Relaxed point defects in Na3Mo3CaCuO12 (Ia-3)

Each is one defect in a periodic cell, named by the atoms that it adds and removes. Nearby atoms may have rearranged, and its site needn't be the most stable one. Unless it was free, the lattice is the bulk crystal's, which may come from another functional.

Cu in place of one O atom (Ca4Cu5Mo12Na12O47, charge -2, atomic moments summing to 0.9 μB), loosely relaxed in r2SCAN:
80
Lattice="6.5099 6.5099 -6.5099 6.5099 6.5099 6.5099 6.5099 -6.5099 -6.5099" pbc="T T T"
O 12.465 0.862 -10.92
Cu 9.776 3.22 -9.758
Cu 9.743 -3.214 -9.739
Mo 11.348 0.125 -9.743
O 14.221 2.525 -9.267
O 10.283 1.37 -9.045
Mo 13.033 3.243 -8.184
O 9.085 3.686 -7.625
O 8.459 -0.596 -7.287
O 13.828 4.468 -7.154
O 7.278 -4.361 -6.98
O 12.319 2.083 -7.021
Mo 9.705 -1.649 -6.551
Na 16.27 4.687 -6.602
Ca 6.504 -6.456 -6.466
Na 9.784 1.639 -6.452
Mo 9.756 4.814 -6.446
O 7.186 2.133 -5.994
O 10.867 -0.47 -5.894
O 8.538 5.896 -5.753
O 15.091 7.152 -5.824
O 9.141 -2.722 -5.25
O 10.482 3.81 -5.181
O 15.57 2.907 -5.145
Na 6.556 -3.211 -4.862
Na 13.211 3.21 -4.863
Mo 6.349 3.273 -4.893
O 7.181 -0.734 -4.537
O 12.658 5.661 -4.392
O 13.488 0.668 -4.335
O 10.294 7.464 -4.203
O 9.224 1.355 -4.041
O 16.769 5.463 -3.954
O 5.139 2.549 -3.808
O 7.544 3.953 -3.796
O 14.255 8.996 -3.782
Mo 11.325 6.317 -3.357
Na 14.677 6.542 -3.354
Mo 8.181 0.106 -3.326
Cu 9.732 3.242 -3.303
Cu 9.796 -3.062 -3.237
Na 4.85 -0.188 -3.183
Na 11.434 -0.06 -3.21
Na 8.227 6.687 -3.044
O 5.303 -2.552 -2.755
O 11.9 2.487 -2.756
O 14.329 3.915 -2.74
O 9.286 -1.072 -2.61
O 10.182 5.159 -2.618
O 2.773 1.086 -2.477
O 6.994 0.759 -2.144
O 5.91 5.834 -2.057
O 12.162 7.381 -2.137
Na 6.471 3.226 -1.731
Mo 13.071 3.253 -1.694
Na 13.344 9.921 -1.737
Cu 10.771 8.742 -1.463
O 9.1 2.667 -1.398
O 3.888 3.793 -1.284
O 10.971 0.544 -0.81
O 4.443 -0.621 -0.709
O 12.252 4.508 -0.742
O 8.633 6.957 -0.591
Na 9.777 4.861 -0.193
Mo 9.796 1.678 -0.108
Ca 6.518 -0.003 -0.007
Ca 12.846 6.6 -0.037
Na 3.314 1.671 0.076
Ca 6.567 6.453 0.058
O 7.457 4.291 0.344
O 5.736 2.101 0.504
Mo 9.706 7.905 0.591
O 12.156 11.03 0.558
O 10.524 2.775 1.064
O 10.905 6.609 1.089
Mo 6.639 3.249 1.55
O 5.537 4.234 2.476
O 9.13 5.051 2.719
Mo 8.185 6.437 3.296
O 7.069 5.751 4.523

Cu in place of one Mo atom (Ca4Cu5Mo11Na12O48, charge -5), loosely relaxed in r2SCAN:
80
Lattice="6.5099 6.5099 -6.5099 6.5099 6.5099 6.5099 6.5099 -6.5099 -6.5099" pbc="T T T"
O 12.267 0.594 -11.054
Mo 11.211 0.001 -9.766
O 13.848 2.426 -9.358
O 10.217 1.356 -9.202
O 12.27 -0.592 -8.48
Mo 12.846 3.29 -8.222
O 9.088 3.886 -7.806
O 8.797 -0.428 -7.443
O 13.839 4.352 -7.188
O 12.053 2.176 -7.039
O 7.224 -4.54 -6.888
Na 9.655 1.738 -6.824
Mo 9.815 -1.612 -6.564
Ca 12.951 0.127 -6.481
Mo 9.74 4.827 -6.462
Na 16.17 4.769 -6.191
Ca 13.073 6.371 -6.192
O 7.333 2.152 -5.832
O 8.473 5.834 -5.709
O 10.882 -0.51 -5.615
O 15.306 6.936 -5.581
O 8.863 -2.628 -5.497
O 10.331 3.598 -5.347
O 15.604 2.621 -5.209
Na 6.552 -3.231 -4.933
Mo 6.342 3.215 -4.796
Na 12.593 3.334 -4.766
O 7.146 -0.479 -4.565
O 13.578 0.754 -4.419
O 12.744 5.469 -4.327
O 16.726 5.157 -3.819
O 10.094 7.957 -3.828
O 5.183 2.343 -3.731
O 7.349 4.074 -3.659
O 9.301 1.397 -3.638
Na 4.93 -0.002 -3.263
Mo 8.25 -0.004 -3.256
Na 11.417 -0.001 -3.257
Na 8.491 6.512 -3.251
Cu 11.405 6.51 -3.255
Na 14.425 6.512 -3.256
Cu 9.746 9.707 -3.293
Cu 9.741 3.311 -3.213
Cu 3.372 3.116 -3.131
O 9.3 -1.405 -2.876
O 5.179 -2.346 -2.778
O 12.073 2.425 -2.688
O 10.094 5.063 -2.681
O 2.777 1.157 -2.473
O 14.597 3.777 -2.448
O 12.743 7.552 -2.183
O 7.147 0.473 -1.947
Na 12.602 9.689 -1.742
Na 6.553 3.223 -1.577
Mo 13.192 3.187 -1.571
O 10.336 9.42 -1.158
O 4.188 3.753 -1.085
O 8.865 2.623 -1.022
O 10.881 0.501 -0.898
O 8.475 7.187 -0.798
O 4.464 -0.544 -0.569
O 12.429 4.442 -0.559
Na 9.943 4.875 -0.479
Ca 13.074 6.647 -0.32
Mo 9.815 1.607 0.048
Mo 9.744 8.19 -0.044
Ca 12.95 12.889 -0.03
O 7.228 4.537 0.375
Na 3.433 1.631 0.482
O 12.058 10.84 0.534
O 5.918 2.067 0.557
O 10.976 7.048 0.573
O 10.697 2.754 1.078
Mo 6.684 3.321 1.568
O 8.087 2.727 2.445
O 9.285 5.347 2.472
O 5.569 4.086 2.687
Cu 9.88 3.393 3.129
Mo 8.201 6.508 3.255
O 7.068 5.753 4.418

Cu in place of one Mo atom (Ca4Cu5Mo11Na12O48, charge -3, atomic moments summing to 1.9 μB), loosely relaxed in r2SCAN:
80
Lattice="6.5099 6.5099 -6.5099 6.5099 6.5099 6.5099 6.5099 -6.5099 -6.5099" pbc="T T T"
O 12.319 0.669 -11.013
Mo 11.249 -0.002 -9.766
O 13.979 2.507 -9.337
O 10.22 1.287 -9.13
O 12.324 -0.671 -8.521
Mo 12.887 3.295 -8.227
O 9.075 3.783 -7.74
O 8.7 -0.548 -7.31
O 13.794 4.412 -7.187
O 12.119 2.147 -7.083
O 7.24 -4.511 -6.975
Na 9.701 1.656 -6.674
Mo 9.808 -1.669 -6.487
Ca 12.983 0.093 -6.498
Mo 9.742 4.777 -6.443
Na 16.214 4.852 -6.348
Ca 13.023 6.429 -6.256
O 7.287 2.093 -5.836
O 10.928 -0.539 -5.657
O 8.498 5.82 -5.716
O 15.211 7.054 -5.71
O 8.994 -2.721 -5.332
O 15.588 2.726 -5.28
O 10.372 3.602 -5.282
Na 6.516 -3.288 -4.932
Mo 6.382 3.21 -4.793
Na 12.792 3.406 -4.773
O 7.134 -0.576 -4.526
O 13.629 0.753 -4.431
O 12.678 5.584 -4.343
O 16.73 5.217 -3.889
O 9.292 1.34 -3.754
O 10.106 7.859 -3.817
O 5.183 2.426 -3.73
O 7.476 3.995 -3.683
Na 4.925 -0.001 -3.257
Mo 8.234 -0.003 -3.255
Na 11.416 0 -3.256
Na 8.405 6.511 -3.253
Cu 11.385 6.509 -3.255
Na 14.433 6.505 -3.254
Cu 9.784 9.638 -3.261
Cu 3.305 3.172 -3.184
Cu 9.781 3.382 -3.249
O 5.177 -2.431 -2.78
O 9.293 -1.345 -2.757
O 11.964 2.462 -2.73
O 10.106 5.16 -2.691
O 14.471 3.81 -2.587
O 2.792 1.197 -2.527
O 12.68 7.431 -2.167
O 7.136 0.572 -1.983
Na 12.798 9.61 -1.738
Mo 13.124 3.2 -1.632
Na 6.518 3.282 -1.577
O 8.992 2.716 -1.178
O 10.375 9.417 -1.228
O 4.099 3.76 -1.12
O 10.926 0.534 -0.854
O 8.498 7.2 -0.794
O 4.441 -0.614 -0.618
O 12.361 4.41 -0.566
Na 9.911 4.919 -0.47
Ca 13.023 6.587 -0.254
Mo 9.743 8.242 -0.068
Mo 9.808 1.665 -0.023
Ca 12.984 12.924 -0.014
Na 3.403 1.587 0.475
O 7.242 4.509 0.465
O 5.853 2.097 0.567
O 10.952 7.122 0.618
O 12.123 10.87 0.575
O 10.608 2.747 1.118
Mo 6.617 3.308 1.632
O 9.302 5.315 2.524
O 7.964 2.699 2.587
O 5.457 4.046 2.73
Cu 9.814 3.338 3.183
Mo 8.231 6.511 3.253
O 7.12 5.758 4.428

Cu in place of one Mo atom (Ca4Cu5Mo11Na12O48, charge -4, atomic moments summing to 1 μB), loosely relaxed in r2SCAN:
80
Lattice="6.5099 6.5099 -6.5099 6.5099 6.5099 6.5099 6.5099 -6.5099 -6.5099" pbc="T T T"
O 12.314 0.63 -11.033
Mo 11.251 0 -9.767
O 13.894 2.45 -9.338
O 10.24 1.321 -9.17
O 12.319 -0.629 -8.503
Mo 12.866 3.289 -8.215
O 9.078 3.847 -7.822
O 8.749 -0.438 -7.413
O 13.834 4.375 -7.193
O 12.088 2.158 -7.057
O 7.261 -4.533 -6.909
Na 9.653 1.716 -6.776
Mo 9.793 -1.619 -6.575
Ca 12.965 0.106 -6.49
Mo 9.742 4.809 -6.496
Na 16.166 4.792 -6.243
Ca 13.037 6.395 -6.203
O 7.325 2.13 -5.832
O 10.893 -0.536 -5.654
O 8.486 5.815 -5.727
O 15.259 6.945 -5.609
O 8.871 -2.64 -5.496
O 10.362 3.596 -5.378
O 15.592 2.662 -5.195
Na 6.547 -3.258 -4.922
Mo 6.361 3.216 -4.805
Na 12.65 3.351 -4.748
O 7.157 -0.493 -4.556
O 13.6 0.748 -4.428
O 12.702 5.51 -4.322
O 16.748 5.188 -3.849
O 10.096 7.94 -3.775
O 9.313 1.39 -3.66
O 5.191 2.378 -3.741
O 7.394 4.049 -3.682
Na 4.94 -0.001 -3.257
Mo 8.261 -0.002 -3.255
Na 11.416 -0.001 -3.256
Cu 9.766 3.324 -3.286
Na 8.456 6.511 -3.252
Cu 11.394 6.509 -3.254
Na 14.43 6.506 -3.256
Cu 3.341 3.144 -3.156
Cu 9.77 9.695 -3.222
O 9.314 -1.395 -2.851
O 5.186 -2.383 -2.769
O 12.066 2.405 -2.691
O 10.095 5.08 -2.733
O 2.767 1.183 -2.509
O 14.545 3.815 -2.482
O 12.703 7.506 -2.19
O 7.159 0.489 -1.953
Na 12.658 9.664 -1.763
Mo 13.177 3.183 -1.578
Na 6.548 3.252 -1.588
O 4.138 3.78 -1.144
O 10.367 9.421 -1.129
O 8.872 2.636 -1.017
O 10.892 0.53 -0.858
O 8.486 7.207 -0.782
O 4.453 -0.559 -0.618
O 12.384 4.409 -0.549
Na 9.9 4.867 -0.527
Ca 13.037 6.621 -0.308
Mo 9.744 8.209 -0.013
Ca 12.965 12.911 -0.022
Mo 9.794 1.615 0.062
O 7.264 4.53 0.396
Na 3.391 1.639 0.53
O 5.877 2.098 0.548
O 10.963 7.064 0.619
O 12.092 10.86 0.551
O 10.648 2.728 1.139
Mo 6.67 3.325 1.576
O 8.039 2.693 2.481
O 9.277 5.326 2.507
O 5.561 4.103 2.69
Cu 9.85 3.366 3.156
Mo 8.205 6.51 3.254
O 7.09 5.761 4.426

Cu in place of one Mo atom (Ca4Cu5Mo11Na12O48, charge -2, atomic moments summing to 2.8 μB), loosely relaxed in r2SCAN:
80
Lattice="6.5099 6.5099 -6.5099 6.5099 6.5099 6.5099 6.5099 -6.5099 -6.5099" pbc="T T T"
O 12.307 0.695 -10.998
Mo 11.234 -0.003 -9.765
O 14.05 2.515 -9.334
O 10.2 1.274 -9.109
O 12.31 -0.699 -8.533
Mo 12.917 3.284 -8.236
O 9.061 3.762 -7.693
O 8.665 -0.593 -7.259
O 13.779 4.435 -7.202
O 12.156 2.136 -7.092
O 7.28 -4.492 -6.983
Na 9.72 1.639 -6.653
Ca 12.999 0.071 -6.509
Mo 9.801 -1.684 -6.442
Mo 9.741 4.773 -6.42
Na 16.23 4.87 -6.368
Ca 13.004 6.451 -6.303
O 7.272 2.072 -5.821
O 15.174 7.099 -5.759
O 10.937 -0.538 -5.672
O 8.52 5.844 -5.699
O 15.575 2.747 -5.329
O 9.036 -2.741 -5.243
O 10.375 3.612 -5.241
Na 6.467 -3.322 -4.927
Mo 6.411 3.222 -4.784
Na 12.812 3.406 -4.769
O 7.127 -0.608 -4.51
O 13.651 0.735 -4.445
O 12.604 5.618 -4.374
O 16.71 5.228 -3.908
O 9.29 1.317 -3.786
O 10.191 7.884 -3.84
O 5.194 2.481 -3.717
O 7.546 3.989 -3.686
Na 4.917 -0.001 -3.257
Mo 8.224 -0.003 -3.256
Na 11.424 0 -3.256
Na 8.433 6.509 -3.253
Cu 11.371 6.509 -3.255
Na 14.407 6.503 -3.256
Cu 9.743 9.635 -3.279
Cu 3.284 3.197 -3.208
Cu 9.741 3.384 -3.232
O 5.188 -2.488 -2.794
O 9.291 -1.323 -2.726
O 11.961 2.445 -2.716
O 10.19 5.134 -2.67
O 2.807 1.219 -2.554
O 14.432 3.836 -2.63
O 12.607 7.398 -2.137
O 7.129 0.603 -2
Na 12.817 9.61 -1.742
Mo 13.124 3.203 -1.636
Na 6.47 3.317 -1.584
O 9.034 2.736 -1.265
O 10.375 9.406 -1.271
O 4.056 3.747 -1.093
O 10.935 0.533 -0.838
O 8.521 7.174 -0.811
O 4.43 -0.642 -0.644
O 12.353 4.396 -0.56
Na 9.904 4.906 -0.396
Ca 13.005 6.566 -0.208
Mo 9.8 1.68 -0.068
Mo 9.743 8.245 -0.092
Ca 12.998 12.947 -0.002
Na 3.395 1.6 0.396
O 7.284 4.491 0.473
O 5.846 2.113 0.56
O 10.942 7.151 0.642
O 12.158 10.881 0.585
O 10.566 2.758 1.092
Mo 6.617 3.306 1.636
O 7.926 2.674 2.63
O 9.317 5.294 2.552
O 5.455 4.064 2.717
Cu 9.793 3.313 3.207
Mo 8.247 6.511 3.254
O 7.143 5.777 4.444

Na in place of one Ca atom (Ca7Cu8Mo24Na25O96, charge -1), loosely relaxed in r2SCAN:
160
Lattice="0 0 -13.0198 0 13.0198 0 13.0198 0 0" pbc="T T T"
Mo 9.773 1.707 -13.012
Mo 3.25 4.79 -13.018
Ca 6.505 6.506 -13.015
Ca 13.015 6.505 -13.017
Mo 9.758 8.224 -13.015
Na 9.887 11.438 -12.967
Ca 6.511 13.018 -13.018
O 5.766 2.073 -12.408
O 7.26 4.44 -12.41
O 0.756 8.581 -12.426
O 12.275 10.941 -12.395
O 8.583 0.6 -12.261
O 4.434 5.898 -12.271
O 10.936 7.108 -12.268
O 2.076 12.395 -12.282
O 10.461 2.786 -11.78
O 2.555 3.724 -11.79
O 9.058 9.282 -11.783
O 3.952 10.243 -11.804
Na 12.949 3.121 -11.439
Na 6.481 9.769 -11.396
Mo 6.51 3.255 -11.301
Mo 0.007 9.77 -11.315
O 12.39 0.743 -10.952
O 0.608 5.769 -10.939
O 7.102 7.273 -10.94
O 5.905 12.269 -10.94
O 3.725 1.223 -10.453
O 9.276 5.289 -10.457
O 10.231 11.779 -10.467
O 2.781 7.742 -10.45
O 7.734 2.562 -10.231
O 5.279 3.945 -10.235
O 11.799 9.063 -10.246
O 1.24 10.46 -10.237
Na 1.577 12.984 -9.888
Cu 9.766 3.25 -9.767
Cu 3.247 3.253 -9.768
Mo 1.712 6.515 -9.757
Mo 8.213 6.517 -9.762
Na 11.394 6.534 -9.773
Cu 3.246 9.773 -9.768
Cu 9.766 9.768 -9.771
Mo 4.79 13.015 -9.76
Na 8.144 13.008 -9.771
Mo 11.311 13.011 -9.779
Na 4.889 6.556 -9.717
O 1.221 2.56 -9.289
O 11.781 3.954 -9.286
O 5.269 9.06 -9.283
O 7.719 10.457 -9.273
O 10.244 1.219 -9.069
O 2.78 5.286 -9.062
O 9.279 7.744 -9.063
O 3.733 11.783 -9.062
O 5.896 0.746 -8.574
O 7.103 5.764 -8.582
O 0.603 7.264 -8.574
O 12.424 12.265 -8.591
Mo 13.013 3.257 -8.227
Mo 6.496 9.754 -8.212
Na 6.503 3.243 -8.134
Na 0.004 9.784 -8.147
O 3.947 2.781 -7.741
O 9.06 3.73 -7.742
O 2.55 9.285 -7.717
O 10.45 10.236 -7.747
O 2.071 0.611 -7.256
O 10.938 5.905 -7.27
O 4.436 7.12 -7.266
O 8.57 12.41 -7.261
O 12.262 2.08 -7.112
O 0.744 4.441 -7.119
O 7.256 8.571 -7.109
O 5.738 10.928 -7.1
Na 9.709 8.125 -6.555
Ca 13.014 0.002 -6.512
Na 9.766 1.609 -6.517
Mo 3.253 1.715 -6.51
Mo 9.759 4.795 -6.516
Na 3.243 4.881 -6.515
Ca 6.5 6.498 -6.503
Ca 13.01 6.511 -6.508
Mo 3.25 8.215 -6.5
Mo 9.757 11.301 -6.516
Na 3.241 11.4 -6.481
Ca 6.502 13.007 -6.505
O 7.257 2.065 -5.907
O 5.752 4.425 -5.906
O 12.265 8.582 -5.901
O 0.743 10.947 -5.904
O 4.435 0.607 -5.757
O 8.579 5.907 -5.764
O 2.076 7.095 -5.754
O 10.939 12.407 -5.771
O 2.559 2.788 -5.288
O 10.453 3.732 -5.286
O 3.945 9.276 -5.265
O 9.067 10.231 -5.288
Na -0.001 3.246 -4.877
Na 6.455 9.706 -4.886
Mo 6.508 3.246 -4.796
Mo 13.015 9.764 -4.793
O 0.597 0.761 -4.439
O 12.407 5.755 -4.439
O 5.895 7.268 -4.438
O 7.12 12.269 -4.436
O 9.286 1.228 -3.955
O 2.774 11.797 -3.955
O 3.737 5.271 -3.95
O 10.233 7.738 -3.947
O 5.282 2.554 -3.726
O 7.738 3.946 -3.737
O 1.226 9.058 -3.738
O 11.788 10.456 -3.725
Mo 1.702 0.006 -3.25
Mo 8.227 -0.001 -3.252
Cu 9.765 3.249 -3.251
Na 1.613 6.485 -3.25
Mo 4.797 6.502 -3.254
Mo 11.298 6.507 -3.255
Cu 9.764 9.768 -3.251
Na 4.872 0.005 -3.229
Cu 3.248 3.249 -3.25
Na 8.133 6.514 -3.249
Cu 3.244 9.765 -3.249
Na 11.436 0.063 -3.128
O 11.78 2.552 -2.787
O 1.222 3.946 -2.776
O 7.736 9.062 -2.78
O 5.28 10.449 -2.783
O 2.778 1.236 -2.555
O 10.224 5.284 -2.562
O 3.726 7.72 -2.553
O 9.291 11.791 -2.556
O 7.114 0.753 -2.074
O 5.914 5.754 -2.078
O 12.403 7.25 -2.071
O 0.618 12.272 -2.084
Mo 13.01 3.242 -1.708
Mo 6.507 9.759 -1.714
Na 6.519 3.25 -1.61
Na 0.051 9.887 -1.584
O 9.07 2.776 -1.224
O 3.952 3.732 -1.228
O 10.453 9.288 -1.222
O 2.554 10.236 -1.244
O 4.437 12.421 -0.761
O 10.943 0.624 -0.741
O 2.069 5.901 -0.75
O 8.575 7.116 -0.749
O 0.737 2.071 -0.625
O 12.257 4.431 -0.601
O 5.755 8.574 -0.607
O 7.253 10.941 -0.61
Na 3.123 1.581 -0.062
Na 9.768 4.875 -0.004
Na 3.228 8.144 -0.008
Mo 3.247 11.313 -0.012
Na 0.002 13.007 -0.007
